Relaxed structures from a DFT study of these cases:
- tetrakis(dimethylamido)titanium adsorbed on a full inhibitor layer of (dimethylamino)trimethylsilane (bound by SiMe3(NMe2) + H* → SiC3H9* + C2H7N; 3.4 per nm²) on amorphous TiO2 with 4.1 OH per nm²
- the reaction O-[C3H9Si]* + Ti(NMe2)4 → O-Ti(NMe2)3* + [C3H9Si]NMe2 (Ti(NMe2)4 = tetrakis(dimethylamido)titanium) at a full inhibitor layer of (dimethylamino)trimethylsilane (bound by SiMe3(NMe2) + H* → SiC3H9* + C2H7N; 3.4 per nm²) on amorphous TiO2 with 4.1 OH per nm²
- tetrakis(dimethylamido)titanium adsorbed on a full inhibitor layer of (dimethylamino)trimethylsilane (bound by SiMe3(NMe2) + H* → SiC3H9* + C2H7N; 3.4 per nm²), less one molecule per cell, on amorphous TiO2 with 4.1 OH per nm²
- the reaction O-H* + Ti(NMe2)4 → O-Ti(NMe2)3* + HNMe2 (Ti(NMe2)4 = tetrakis(dimethylamido)titanium) at a full inhibitor layer of (dimethylamino)trimethylsilane (bound by SiMe3(NMe2) + H* → SiC3H9* + C2H7N; 3.4 per nm²), less one molecule per cell, on amorphous TiO2 with 4.1 OH per nm²
- the reaction O-[C3H9Si]* + Ti(NMe2)4 → O-Ti(NMe2)3* + [C3H9Si]NMe2 (Ti(NMe2)4 = tetrakis(dimethylamido)titanium) at a full inhibitor layer of (dimethylamino)trimethylsilane (bound by SiMe3(NMe2) + H* → SiC3H9* + C2H7N; 3.4 per nm²), less one molecule per cell, on amorphous TiO2 with 4.1 OH per nm²

They can include metastable forms and reference structures, such as a clean host or a free molecule. Learned potentials proposed many of the starting structures, and made any amorphous part.

A slab (C15H46O75Si5Ti36), relaxed in r2SCAN+rVV10 with the first 47 atoms held:
177
Lattice="13 0 0 -6.5 11.2583 0 0 0 30" pbc="T T F"
O 7.145 3.862 6
O -3.152 5.491 6.403
O 4.19 3.112 6.476
O 3.922 0.177 6.751
Ti 8.773 4.061 6.781
O -2.293 8.465 6.923
O 9.6 2.466 7.042
Ti 5.65 3.967 7.07
Ti -2.344 6.75 7.475
Ti 3.905 1.723 7.724
O 5.365 5.664 7.66
Ti -2.189 10.043 7.885
O -0.652 6.258 7.987
Ti 9.406 1.253 8.396
O 8.118 4.448 8.43
O 4.618 8.38 8.356
O 4.009 11.092 8.418
O 5.609 2.754 8.466
O 7.615 0.843 8.588
O 2.293 1.978 8.579
O -0.467 9.516 8.633
O -3.709 9.711 8.83
Ti 5.281 6.845 9.042
O 4.681 0.531 9.054
O -3.212 6.684 9.059
O 7.301 7.459 9.077
O 1.489 4.777 9.332
O 6.505 10.214 9.357
Ti 4.756 9.804 9.48
Ti 6.247 1.338 9.596
Ti 8.244 5.801 9.605
Ti 0.101 5.889 9.558
Ti -5.105 9.102 9.731
O 9.809 2.031 9.945
O 3.756 6.204 9.909
Ti 1.299 1.832 10.098
Ti 0.307 9.35 10.187
O 2.165 9.78 10.227
O -0.526 1.768 10.281
O 6.402 5.481 10.282
O 0.693 7.411 10.531
Ti 2.87 4.807 10.566
O -1.097 5.112 10.661
O 4.293 3.589 10.766
O 5.373 8.192 10.752
O -0.17 11.157 10.923
O 1.778 0.325 10.963
O 6.78 2.584 11.072
Ti 10.976 1.403 11.2
O 8.9 5.042 11.151
O 1.814 3.073 11.343
O -1.379 8.968 11.252
O 4.438 10.672 11.289
Ti 5.801 4.255 11.449
O -4.343 8.812 11.43
Ti -2.456 4.945 11.835
Ti 2.69 10.105 11.956
O 8.883 0.707 12.065
O 10.751 3.063 12.097
O 1.921 5.514 12.085
Ti 1.486 7.284 12.306
Ti 5.072 7.483 12.336
Ti -2.771 8.587 12.337
O 4.628 5.585 12.433
O 3.115 8.075 12.364
O 0.936 9.36 12.437
O -2.443 6.758 12.547
Ti 7.573 1.815 12.619
Ti 2.13 0.006 12.702
Ti -0.697 10.483 12.655
O -2.665 10.667 12.724
O 6.805 6.955 12.94
O 11.829 1.166 13.114
Ti 1.781 3.309 13.196
O 6.235 3.912 13.343
O 6.419 0.704 13.506
O -5.666 10.258 13.526
O 2.037 1.563 13.59
O 5.385 8.848 13.569
O 8.502 2.811 13.789
O -2.278 4.724 13.791
Ti -1.547 2.973 13.893
O 0.174 3.631 13.923
O 0.513 6.927 13.915
O -1.248 9.118 13.903
O 3.447 10.425 13.945
Ti 5.377 10.752 13.892
H 0.226 6.005 14.023
Ti 7.287 8.3 14.01
O -3.823 8.141 14.071
O 3.185 3.939 14.18
Ti 4.709 4.847 14.202
Ti -2.989 6.41 14.427
Ti 7.58 3.971 14.92
O 8.468 5.522 15.005
O 4.413 6.427 15.028
Ti -0.484 8.312 15.296
O 1.274 8.985 15.421
H 4.181 1.528 15.508
O 10.84 2.444 15.498
O -1.667 6.817 15.523
Ti 2.754 9.943 15.596
O 5.752 11.084 15.588
O 6.768 7.967 15.722
O 5.768 4.165 15.766
H -4.056 10.706 15.814
H 1.321 2.245 16.017
H 5.777 1.081 16.126
Ti 5.11 7.523 16.315
C 4.824 1.547 16.393
O 8.117 3.058 16.398
O 9.012 0.236 16.51
O 3.987 8.92 16.453
H 2.724 4.076 16.641
Ti 9.522 1.971 16.67
C -4.612 10.486 16.727
O -1.051 9.155 16.791
H -4.731 9.406 16.805
Si 0.29 0.173 16.864
C 0.708 1.979 16.879
H -0.167 2.627 16.904
Si 5.065 3.274 17.032
H 4.357 0.913 17.152
C 3.446 4.096 17.455
H -3.979 10.81 17.558
H -2.53 5.344 17.679
H 1.302 2.172 17.776
H 3.608 5.131 17.755
O 5.227 6.825 17.978
H 1.115 7.349 18.062
H 8.812 5.15 18.245
H -0.436 6.505 18.202
O 10.111 2.312 18.333
H 3.001 3.573 18.307
Si -0.748 8.959 18.404
H 5.617 9.91 18.405
C 5.895 10.962 18.421
H 6.936 2.534 18.492
C 6.143 3.277 18.55
H 1.249 10.44 18.488
H 11.485 0.29 18.564
C 9.857 5.157 18.566
C 0.16 7.332 18.597
H 6.602 4.256 18.704
H -3.098 8.287 18.801
H 6.276 0.068 18.868
C 0.295 10.376 19.015
H -0.23 3.867 19.06
H 3.72 9.2 19.125
H -3.002 6.003 19.244
C -2.374 8.921 19.318
H 6.542 11.125 19.288
H 5.523 3.056 19.423
Si 10.331 3.561 19.404
H 7.217 8.613 19.428
H -2.806 9.921 19.396
H 0.378 7.11 19.646
Si 5.164 7.198 19.599
C -0.872 3.594 19.9
H 2.828 7.896 19.903
C 3.784 8.425 19.888
H 7.575 6.992 20.014
C 6.858 7.816 20.08
H 0.506 10.271 20.083
H 3.91 5.143 20.242
H -0.549 2.616 20.267
H -2.249 8.536 20.334
H 8.199 3.204 20.608
C 4.767 5.696 20.632
H -0.706 4.324 20.697
H 5.607 5.008 20.721
C 9.253 3.238 20.889
H 3.903 8.916 20.858
H 6.874 8.189 21.107
H 9.506 2.283 21.356
H 9.376 4.022 21.641
H 4.508 6.035 21.639

A slab (C15H46O75Si5Ti36), relaxed in r2SCAN+rVV10 with the first 47 atoms held:
177
Lattice="13 0 0 -6.5 11.2583 0 0 0 30" pbc="T T F"
O 7.145 3.862 6
O -3.152 5.491 6.403
O 4.19 3.112 6.476
O 3.922 0.177 6.751
Ti 8.773 4.061 6.781
O -2.293 8.465 6.923
O 9.6 2.466 7.042
Ti 5.65 3.967 7.07
Ti -2.344 6.75 7.475
Ti 3.905 1.723 7.724
O 5.365 5.664 7.66
Ti -2.189 10.043 7.885
O -0.652 6.258 7.987
Ti 9.406 1.253 8.396
O 8.118 4.448 8.43
O 4.618 8.38 8.356
O 4.009 11.092 8.418
O 5.609 2.754 8.466
O 7.615 0.843 8.588
O 2.293 1.978 8.579
O -0.467 9.516 8.633
O -3.709 9.711 8.83
Ti 5.281 6.845 9.042
O 4.681 0.531 9.054
O -3.212 6.684 9.059
O 7.301 7.459 9.077
O 1.489 4.777 9.332
O 6.505 10.214 9.357
Ti 4.756 9.804 9.48
Ti 6.247 1.338 9.596
Ti 8.244 5.801 9.605
Ti 0.101 5.889 9.558
Ti -5.105 9.102 9.731
O 9.809 2.031 9.945
O 3.756 6.204 9.909
Ti 1.299 1.832 10.098
Ti 0.307 9.35 10.187
O 2.165 9.78 10.227
O -0.526 1.768 10.281
O 6.402 5.481 10.282
O 0.693 7.411 10.531
Ti 2.87 4.807 10.566
O -1.097 5.112 10.661
O 4.293 3.589 10.766
O 5.373 8.192 10.752
O -0.17 11.157 10.923
O 1.778 0.325 10.963
O 6.779 2.583 11.075
Ti 10.978 1.406 11.201
O 8.901 5.039 11.151
O -1.38 8.969 11.25
O 1.814 3.073 11.342
O 4.433 10.677 11.289
Ti 5.805 4.252 11.45
O -4.341 8.811 11.426
Ti -2.456 4.942 11.835
Ti 2.682 10.119 11.955
O 8.865 0.716 12.064
O 10.747 3.06 12.102
O 1.927 5.517 12.085
Ti 1.489 7.286 12.306
Ti 5.068 7.485 12.338
Ti -2.773 8.585 12.337
O 4.638 5.585 12.44
O 3.114 8.079 12.365
O 0.931 9.361 12.435
O -2.442 6.756 12.544
Ti 7.563 1.829 12.64
Ti -0.701 10.483 12.648
O -2.668 10.667 12.723
Ti -4.375 11.257 12.701
O 6.803 6.958 12.946
O 11.842 1.167 13.112
Ti 1.792 3.303 13.195
O 6.256 3.904 13.342
O 6.408 0.706 13.503
O -5.671 10.244 13.516
O 2.028 1.555 13.591
O 5.372 8.841 13.582
O 8.505 2.781 13.843
O -2.28 4.718 13.792
Ti -1.533 2.973 13.894
O 0.186 3.64 13.921
O 0.521 6.927 13.921
O -1.261 9.112 13.895
O 3.445 10.446 13.93
Ti 5.38 10.748 13.887
H 0.237 6.004 14.029
Ti 7.28 8.292 14.028
O -3.829 8.139 14.069
O 3.212 3.92 14.163
Ti 4.729 4.838 14.203
Ti -2.988 6.409 14.422
Ti 7.602 3.969 14.955
O 8.461 5.535 14.996
O 4.409 6.412 15.041
Ti -0.487 8.308 15.281
O 1.253 9.025 15.385
H 4.314 1.472 15.523
O 10.876 2.436 15.502
O -1.668 6.81 15.516
Ti 2.726 9.986 15.573
O 5.771 11.057 15.584
O 6.747 7.964 15.74
H -3.979 10.777 15.731
O 5.79 4.149 15.774
H 1.177 2.254 15.999
H 5.894 1.075 16.213
Ti 5.07 7.548 16.311
C 4.919 1.52 16.433
O 3.95 8.951 16.417
O 8.983 0.28 16.488
O 8.187 3.126 16.46
H 2.719 3.936 16.583
C -4.527 10.49 16.631
Ti 9.564 1.989 16.691
H -4.604 9.404 16.661
Si 0.342 0.107 16.841
O -1.05 9.123 16.795
C 0.684 1.926 16.915
Si 5.084 3.267 17.044
H -0.208 2.531 17.067
H 4.439 0.885 17.181
C 3.432 4.05 17.398
H -3.902 10.794 17.477
H 3.551 5.112 17.612
H 1.373 2.115 17.74
H 0.037 6.515 17.948
O 5.091 6.892 17.992
H 1.433 7.607 17.992
O 10.214 2.224 18.346
H 3 3.587 18.289
Si -0.699 8.847 18.385
H 5.915 9.686 18.394
C 6.023 10.772 18.399
H 6.996 2.703 18.532
C 0.469 7.382 18.459
H 0.984 10.66 18.504
H 5.031 11.208 18.531
C 6.121 3.349 18.587
H 6.459 4.369 18.777
H -2.781 7.586 18.804
H 3.51 9.164 18.915
H -0.461 4.171 19.051
H 9.388 5.015 19.08
C 0.11 10.37 19.094
H -0.581 11.217 19.096
H -2.983 9.281 19.246
C -2.287 8.44 19.275
H -6.368 11.039 19.268
H 5.512 3.027 19.437
H 0.668 7.08 19.492
Si 4.85 7.176 19.615
H -0.02 2.621 19.769
Si 10.52 2.937 19.807
C -0.695 3.474 19.859
H 7.087 8.214 19.915
C 3.765 8.687 19.863
C 9.4 4.416 19.995
H 2.978 5.589 19.979
H 0.439 10.202 20.123
H 8.374 4.11 20.203
H 7.142 6.485 20.248
H 4.522 4.796 20.318
H -2.107 8.189 20.323
C 3.973 5.732 20.406
C 6.54 7.388 20.375
H 2.831 8.406 20.355
H 4.257 9.439 20.483
H -0.478 3.976 20.806
H 9.732 5.062 20.813
H 10.874 0.822 21.039
H 9.168 1.273 21.04
C 10.184 1.665 21.127
H 6.466 7.593 21.447
H 3.846 5.95 21.471
H 10.298 2.089 22.127

A slab (C15H46O75Si5Ti36), relaxed in r2SCAN+rVV10 with the first 47 atoms held:
177
Lattice="13 0 0 -6.5 11.2583 0 0 0 30" pbc="T T F"
O 7.145 3.862 6
O -3.152 5.491 6.403
O 4.19 3.112 6.476
O 3.922 0.177 6.751
Ti 8.773 4.061 6.781
O -2.293 8.465 6.923
O 9.6 2.466 7.042
Ti 5.65 3.967 7.07
Ti -2.344 6.75 7.475
Ti 3.905 1.723 7.724
O 5.365 5.664 7.66
Ti -2.189 10.043 7.885
O -0.652 6.258 7.987
Ti 9.406 1.253 8.396
O 8.118 4.448 8.43
O 4.618 8.38 8.356
O 4.009 11.092 8.418
O 5.609 2.754 8.466
O 7.615 0.843 8.588
O 2.293 1.978 8.579
O -0.467 9.516 8.633
O -3.709 9.711 8.83
Ti 5.281 6.845 9.042
O 4.681 0.531 9.054
O -3.212 6.684 9.059
O 7.301 7.459 9.077
O 1.489 4.777 9.332
O 6.505 10.214 9.357
Ti 4.756 9.804 9.48
Ti 6.247 1.338 9.596
Ti 8.244 5.801 9.605
Ti 0.101 5.889 9.558
Ti -5.105 9.102 9.731
O 9.809 2.031 9.945
O 3.756 6.204 9.909
Ti 1.299 1.832 10.098
Ti 0.307 9.35 10.187
O 2.165 9.78 10.227
O -0.526 1.768 10.281
O 6.402 5.481 10.282
O 0.693 7.411 10.531
Ti 2.87 4.807 10.566
O -1.097 5.112 10.661
O 4.293 3.589 10.766
O 5.373 8.192 10.752
O -0.17 11.157 10.923
O 1.778 0.325 10.963
O 6.779 2.585 11.072
Ti 10.978 1.406 11.201
O 8.902 5.043 11.152
O 1.813 3.072 11.345
O -1.378 8.971 11.254
O 4.438 10.674 11.29
Ti 5.803 4.253 11.45
O -4.34 8.81 11.426
Ti -2.454 4.944 11.836
Ti 2.685 10.111 11.955
O 8.875 0.712 12.061
O 10.752 3.063 12.1
O 1.925 5.517 12.084
Ti 1.485 7.285 12.307
Ti 5.068 7.484 12.338
Ti -2.776 8.586 12.339
O 4.635 5.585 12.439
O 3.114 8.077 12.364
O 0.934 9.361 12.437
O -2.44 6.758 12.547
Ti 7.569 1.821 12.627
Ti -0.7 10.481 12.65
O -2.67 10.663 12.727
Ti -4.378 11.254 12.701
O 6.801 6.952 12.953
O 11.839 1.166 13.108
Ti 1.792 3.296 13.199
O 6.253 3.91 13.341
O 6.414 0.705 13.5
O -5.676 10.242 13.514
O 2.027 1.55 13.596
O 5.373 8.836 13.583
O 8.509 2.796 13.809
O -2.268 4.723 13.795
Ti -1.534 2.973 13.894
O 0.19 3.631 13.934
O 0.513 6.928 13.919
O -1.254 9.117 13.902
O 3.443 10.435 13.929
Ti 5.376 10.747 13.878
H 0.235 6.004 14.032
Ti 7.276 8.289 14.032
O -3.829 8.14 14.069
O 3.214 3.919 14.159
Ti 4.727 4.844 14.205
Ti -2.982 6.413 14.427
Ti 7.603 3.972 14.93
O 8.473 5.532 15
O 4.407 6.417 15.04
Ti -0.488 8.317 15.295
O 1.265 8.997 15.403
H 4.511 1.422 15.496
O 10.861 2.432 15.493
O -1.67 6.823 15.532
Ti 2.738 9.961 15.575
O 5.753 11.065 15.575
O 6.753 7.964 15.749
H -3.983 11.113 15.668
O 5.798 4.165 15.772
H 0.858 2.421 16.165
H 6.063 1.075 16.266
Ti 5.079 7.532 16.324
C 5.067 1.492 16.435
O 8.163 3.092 16.424
O 3.961 8.934 16.43
H -4.481 9.566 16.386
O 8.988 0.254 16.487
H 2.742 3.71 16.541
C -4.493 10.648 16.513
Ti 9.546 1.972 16.675
Si 0.32 0.103 16.837
O -1.043 9.166 16.791
Si 5.135 3.247 17.038
C 0.493 1.934 17.071
H 4.565 0.845 17.158
H -0.445 2.405 17.358
C 3.43 3.923 17.356
H -3.885 10.866 17.397
H 3.456 5.001 17.516
H 1.222 2.114 17.864
H -2.585 5.349 18.047
O 5.084 6.842 17.994
H 1.243 7.545 18.089
H -0.229 6.569 18.233
O 10.16 2.252 18.341
H 3.026 3.47 18.265
H 6.104 9.504 18.313
Si -0.745 8.997 18.407
C 6.083 10.594 18.359
H 1.092 10.666 18.446
H 7.069 2.82 18.535
H 8.751 5.016 18.52
H 5.047 10.91 18.495
C 6.145 3.39 18.596
C 0.29 7.45 18.621
H 6.394 4.43 18.817
H -3.015 8.095 18.776
C 9.781 5.038 18.883
H 6.078 0.128 18.984
H 3.271 8.947 18.965
C 0.19 10.483 19.035
H 6.651 10.899 19.243
H -0.263 3.867 19.304
C -2.384 8.828 19.284
H -2.923 9.778 19.3
H 5.559 2.999 19.434
Si 10.311 3.382 19.548
Si 4.77 7.066 19.614
H -3.152 5.809 19.655
H 0.523 7.262 19.673
H 2.781 5.599 19.86
C 3.754 8.616 19.886
H 7.042 7.964 20.047
C -0.903 3.444 20.081
H 4.259 4.672 20.148
H 0.493 10.34 20.076
H -0.525 2.446 20.317
C 3.781 5.639 20.297
H -2.255 8.505 20.321
H 4.362 9.444 20.251
H 6.974 6.241 20.422
C 6.418 7.18 20.483
H 2.97 8.423 20.623
H 8.18 2.829 20.686
C 9.234 2.841 20.969
H -0.793 4.063 20.975
H 9.504 1.834 21.298
H 3.664 5.794 21.374
H 6.276 7.417 21.54
H 9.346 3.514 21.823

A slab (C23H70N4O75Si5Ti37), relaxed in r2SCAN+rVV10 with the first 47 atoms held:
214
Lattice="13 0 0 -6.5 11.2583 0 0 0 32.5" pbc="T T F"
O 7.145 3.862 6
O -3.152 5.491 6.403
O 4.19 3.112 6.476
O 3.922 0.177 6.751
Ti 8.773 4.061 6.781
O -2.293 8.465 6.923
O 9.6 2.466 7.042
Ti 5.65 3.967 7.07
Ti -2.344 6.75 7.476
Ti 3.905 1.723 7.724
O 5.365 5.664 7.66
Ti -2.189 10.043 7.885
O -0.652 6.258 7.987
Ti 9.406 1.253 8.396
O 8.118 4.448 8.43
O 4.618 8.38 8.356
O 4.009 11.092 8.418
O 5.609 2.754 8.466
O 7.615 0.843 8.588
O 2.293 1.978 8.579
O -0.467 9.516 8.633
O -3.709 9.711 8.83
Ti 5.281 6.845 9.042
O 4.681 0.531 9.054
O -3.212 6.684 9.059
O 7.301 7.459 9.077
O 1.489 4.777 9.332
O 6.505 10.214 9.358
Ti 4.756 9.804 9.48
Ti 6.247 1.338 9.596
Ti 8.244 5.801 9.605
Ti 0.101 5.889 9.558
Ti -5.105 9.102 9.731
O 9.809 2.031 9.945
O 3.756 6.204 9.909
Ti 1.299 1.832 10.098
Ti 0.307 9.35 10.187
O 2.165 9.78 10.227
O -0.526 1.768 10.281
O 6.402 5.481 10.282
O 0.693 7.411 10.531
Ti 2.87 4.807 10.566
O -1.097 5.112 10.661
O 4.293 3.589 10.766
O 5.373 8.192 10.752
O -0.17 11.157 10.923
O 1.778 0.325 10.963
O 6.79 2.597 11.054
O 8.894 5.035 11.148
Ti 10.976 1.413 11.199
O 1.813 3.079 11.336
O -1.339 8.969 11.347
O 4.46 10.67 11.309
O -4.357 8.751 11.407
Ti 5.81 4.246 11.451
Ti -2.46 4.937 11.825
O 8.888 0.709 12.045
Ti 2.683 10.123 11.953
O 10.759 3.07 12.091
O 1.933 5.493 12.108
Ti 1.498 7.294 12.306
Ti 5.079 7.462 12.324
Ti -2.824 8.591 12.329
O 3.131 8.05 12.358
O 4.658 5.568 12.487
O -2.451 6.762 12.526
O 0.963 9.341 12.46
Ti 7.57 1.822 12.607
Ti 2.14 0.052 12.71
Ti -0.687 10.425 12.735
O -2.693 10.616 12.744
O 6.831 6.951 12.933
O 11.825 1.197 13.105
Ti 1.797 3.385 13.188
O 6.287 3.871 13.334
O -5.68 10.268 13.445
O 6.426 0.722 13.478
O 5.388 8.822 13.547
O 2.052 1.624 13.565
O 8.562 2.767 13.79
O -2.295 4.716 13.781
Ti 5.376 10.748 13.79
Ti -1.543 2.986 13.91
O 0.181 3.65 13.926
O 0.546 6.965 13.932
O 3.464 10.406 13.903
H 0.232 6.05 14.013
O -3.814 8.181 14.045
Ti 7.279 8.313 13.979
O 3.215 3.956 14.21
Ti 4.779 4.798 14.243
O -1.154 9.299 14.151
Ti -3.014 6.413 14.378
Ti 7.673 3.919 14.931
O 8.453 5.522 15
O 4.55 6.333 15.177
O -1.692 6.819 15.423
Ti -0.396 8.274 15.449
H 4.618 1.403 15.467
O 1.346 9.056 15.459
O 5.732 11.081 15.491
H 2.439 0.517 15.645
O 10.937 2.495 15.571
Ti 2.858 9.94 15.59
O 6.802 8.028 15.715
O 5.878 4.044 15.766
H -4.265 10.019 15.752
H 6.247 1.004 15.994
H 0.1 5.762 16.206
C 5.277 1.362 16.341
H 0.606 2.514 16.266
C -4.441 10.961 16.266
O 8.283 3.048 16.428
Ti 5.217 7.497 16.416
O 9.178 0.263 16.479
O 4.026 8.841 16.459
H 2.944 3.386 16.65
Si 0.306 0.116 16.741
H 1.773 6.134 16.697
Ti 9.669 1.968 16.783
H 1.13 4.508 16.826
C 0.878 5.561 16.944
H -3.188 8.071 16.861
H 4.872 0.613 17.024
Si 5.352 3.078 17.05
O -0.797 8.633 17.126
C 0.383 1.924 17.157
H -3.824 10.937 17.171
C 3.628 3.633 17.461
H -4.717 8.711 17.45
H -0.518 2.323 17.618
H 3.582 4.709 17.637
H -2.014 6.316 17.597
H 1.553 8.217 17.576
H 0.628 10.47 17.6
C -3.829 8.151 17.738
H 1.216 2.052 17.856
H 8.83 7.138 17.999
O 5.431 6.852 18.11
H 6.253 9.38 18.142
H 6.908 0.856 18.164
C 6.09 10.456 18.184
H 5.013 10.635 18.225
H -1.98 4.7 18.288
H 3.277 3.132 18.367
O 10.147 2.094 18.545
C 6.43 3.415 18.539
H 6.694 4.475 18.512
C -1.698 5.744 18.468
C 0.514 11.081 18.494
H 7.36 2.856 18.572
Si 0.149 5.815 18.642
H 2.679 7.369 18.647
C 1.797 8.017 18.612
N -3.131 8.804 18.829
Ti -1.225 8.865 19.069
H 2.063 8.961 19.092
H 6.526 10.812 19.114
H 1.442 11.022 19.069
H 4.734 1.181 19.285
H -2.258 6.079 19.34
N 0.644 7.422 19.317
H -4.414 10.418 19.285
N -0.647 10.654 19.254
H 0.261 3.535 19.411
H 5.884 3.221 19.462
H 7.918 6.465 19.715
C -4.058 9.474 19.718
C 0.673 4.46 19.815
H 3.262 5.609 19.816
Si 5.436 6.796 19.77
H 1.75 4.324 19.902
H -4.946 8.858 19.914
H 4.143 8.937 19.944
C 5.179 0.448 19.973
H -0.246 1.653 20.101
Si 10.268 2.075 20.199
H 4.567 4.498 20.185
H 9.218 4.321 20.334
C 4.209 5.513 20.343
C 7.118 6.322 20.443
C 4.932 8.44 20.509
H 4.379 0.035 20.586
H 5.86 0.999 20.637
H 5.775 9.128 20.576
H 7.131 5.274 20.748
C 1.021 7.33 20.746
H -3.582 9.702 20.67
H 7.968 1.292 20.811
C 11.923 1.407 20.761
H -2.09 4.407 20.814
H 0.265 4.587 20.82
H 2.601 11.189 20.771
H 11.88 0.32 20.858
C 10.01 3.796 20.871
H 1.915 6.717 20.878
H -3.024 7.209 20.871
C 8.993 0.987 21.024
N -1.509 8.659 21.032
H 1.236 8.33 21.124
H 0.211 6.91 21.335
H 7.364 6.927 21.32
H 4.013 5.638 21.411
H 4.564 8.268 21.525
C -2.382 7.669 21.621
H -0.847 1.818 21.748
H -0.124 10.095 21.7
H 9.718 3.734 21.923
H 9.15 1.079 22.103
H -1.822 6.863 22.131
C -0.852 9.386 22.095
H -3.035 8.112 22.392
H -1.585 9.947 22.701
H -0.328 8.717 22.799

A slab (C18H55N3O75Si4Ti37), relaxed in r2SCAN+rVV10 with the first 47 atoms held:
192
Lattice="13 0 0 -6.5 11.2583 0 0 0 32.5" pbc="T T F"
O 7.145 3.862 6
O -3.152 5.491 6.403
O 4.19 3.112 6.476
O 3.922 0.177 6.751
Ti 8.773 4.061 6.781
O -2.293 8.465 6.923
O 9.6 2.466 7.042
Ti 5.65 3.967 7.07
Ti -2.344 6.75 7.476
Ti 3.905 1.723 7.724
O 5.365 5.664 7.66
Ti -2.189 10.043 7.885
O -0.652 6.258 7.987
Ti 9.406 1.253 8.396
O 8.118 4.448 8.43
O 4.618 8.38 8.356
O 4.009 11.092 8.418
O 5.609 2.754 8.466
O 7.615 0.843 8.588
O 2.293 1.978 8.579
O -0.467 9.516 8.633
O -3.709 9.711 8.83
Ti 5.281 6.845 9.042
O 4.681 0.531 9.054
O -3.212 6.684 9.059
O 7.301 7.459 9.077
O 1.489 4.777 9.332
O 6.505 10.214 9.358
Ti 4.756 9.804 9.48
Ti 6.247 1.338 9.596
Ti 8.244 5.801 9.605
Ti 0.101 5.889 9.558
Ti -5.105 9.102 9.731
O 9.809 2.031 9.945
O 3.756 6.204 9.909
Ti 1.299 1.832 10.098
Ti 0.307 9.35 10.187
O 2.165 9.78 10.227
O -0.526 1.768 10.281
O 6.402 5.481 10.282
O 0.693 7.411 10.531
Ti 2.87 4.807 10.566
O -1.097 5.112 10.661
O 4.293 3.589 10.766
O 5.373 8.192 10.752
O -0.17 11.157 10.923
O 1.778 0.325 10.963
O 6.779 2.584 11.073
Ti 10.978 1.406 11.199
O 8.896 5.037 11.15
O 1.814 3.075 11.34
O -1.381 8.971 11.251
O 4.434 10.677 11.289
Ti 5.804 4.252 11.449
O -4.344 8.815 11.429
Ti -2.459 4.942 11.83
Ti 2.682 10.12 11.954
O 8.863 0.715 12.059
O 10.75 3.062 12.096
O 1.931 5.512 12.088
Ti 1.492 7.286 12.305
Ti 5.07 7.488 12.34
Ti -2.774 8.592 12.338
O 4.645 5.583 12.445
O 3.117 8.079 12.367
O 0.934 9.357 12.435
O -2.448 6.76 12.537
Ti 7.561 1.826 12.636
Ti 2.125 0.007 12.703
Ti -0.701 10.479 12.654
O -2.669 10.672 12.724
O 6.805 6.965 12.95
O 11.836 1.172 13.108
Ti 1.791 3.319 13.192
O 6.26 3.899 13.342
O 6.409 0.704 13.507
O -5.676 10.256 13.519
O 2.023 1.57 13.582
O 5.373 8.848 13.582
O 8.516 2.782 13.826
O -2.285 4.719 13.785
Ti -1.539 2.977 13.894
O 0.183 3.645 13.923
O 0.53 6.917 13.917
O -1.258 9.11 13.894
O 3.441 10.455 13.928
Ti 5.377 10.759 13.889
H 0.244 5.995 14.021
Ti 7.278 8.303 14.027
O -3.828 8.148 14.077
O 3.216 3.924 14.168
Ti 4.736 4.835 14.209
Ti -2.987 6.412 14.411
Ti 7.62 3.974 14.937
O 8.462 5.545 14.992
O 4.415 6.418 15.031
Ti -0.477 8.3 15.287
O 1.255 9.025 15.392
O 10.87 2.448 15.507
O -1.665 6.793 15.505
Ti 2.722 9.995 15.57
O 5.764 11.122 15.577
H 2.548 0.252 15.714
H 4.712 1.345 15.723
O 6.754 7.986 15.746
O 5.822 4.169 15.773
H -4.393 9.83 16.069
H 0.77 2.563 16.18
Ti 5.069 7.557 16.297
O 8.203 3.13 16.449
O 3.974 8.974 16.384
C -4.447 10.854 16.433
O 8.978 0.291 16.485
H 6.302 1.136 16.457
C 5.289 1.502 16.64
H 2.838 3.523 16.579
Ti 9.569 1.991 16.702
Si 0.339 0.21 16.818
O -1.058 9.059 16.799
C 0.456 2.042 17.086
Si 5.246 3.298 17.114
H -3.848 7.92 17.071
H 4.85 0.866 17.415
H -0.477 2.484 17.429
C 3.493 3.854 17.382
H -3.859 10.889 17.358
H 3.425 4.94 17.459
H 1.219 2.216 17.849
H -0.572 6.371 17.752
O 5.02 6.893 17.983
C -4.181 7.87 18.108
H 7.89 8.446 18.183
H 5.99 9.603 18.224
H 3.118 3.433 18.319
H 8.575 6.821 18.337
O 10.185 2.202 18.381
C 6.149 10.673 18.352
H 1.033 6.178 18.474
H 7.237 3.228 18.606
C 6.255 3.696 18.631
Ti -1.386 8.92 18.602
H 0.84 10.416 18.592
H 5.193 11.129 18.622
H 6.39 4.777 18.72
C -0.026 6.379 18.702
H 6.82 0.804 18.954
N -3.159 8.38 18.989
H 2.333 8.352 18.983
H 3.67 9.504 18.999
H -2.717 5.158 19.161
H -6.158 10.811 19.187
H -0.399 5.532 19.295
C 0.307 11.028 19.326
N -0.199 7.637 19.4
H 5.729 3.345 19.523
Si 4.477 7.21 19.526
C 3.262 8.623 19.495
N -1.045 10.544 19.521
H -0.156 3.257 19.717
H 2.742 5.413 19.751
Si 10.404 2.79 19.911
H 8.755 4.637 19.879
H 4.57 1.144 19.965
C 9.841 4.565 19.966
H -0.444 1.633 20.344
H 4.323 4.852 20.306
C 3.652 5.711 20.273
H 6.427 8.55 20.29
H 0.881 10.997 20.263
C 4.665 0.128 20.38
C -0.794 2.667 20.377
C -3.466 8.226 20.395
H 6.707 6.825 20.528
H 2.995 8.904 20.518
H -2.84 10.979 20.5
H -3.744 7.192 20.637
C 5.954 7.615 20.588
H -4.3 8.874 20.699
C 0.222 7.568 20.778
H 8.322 1.866 20.881
H -2.866 5.027 20.914
H 1.262 7.227 20.867
H 9.645 0.701 21.007
H -2.602 8.495 21.011
C 9.389 1.761 21.088
H 0.149 8.551 21.248
H 3.376 5.953 21.304
H 5.118 0.23 21.378
H -0.652 3.036 21.396
H -0.396 6.862 21.357
H 5.653 7.71 21.635
H 9.561 2.07 22.122
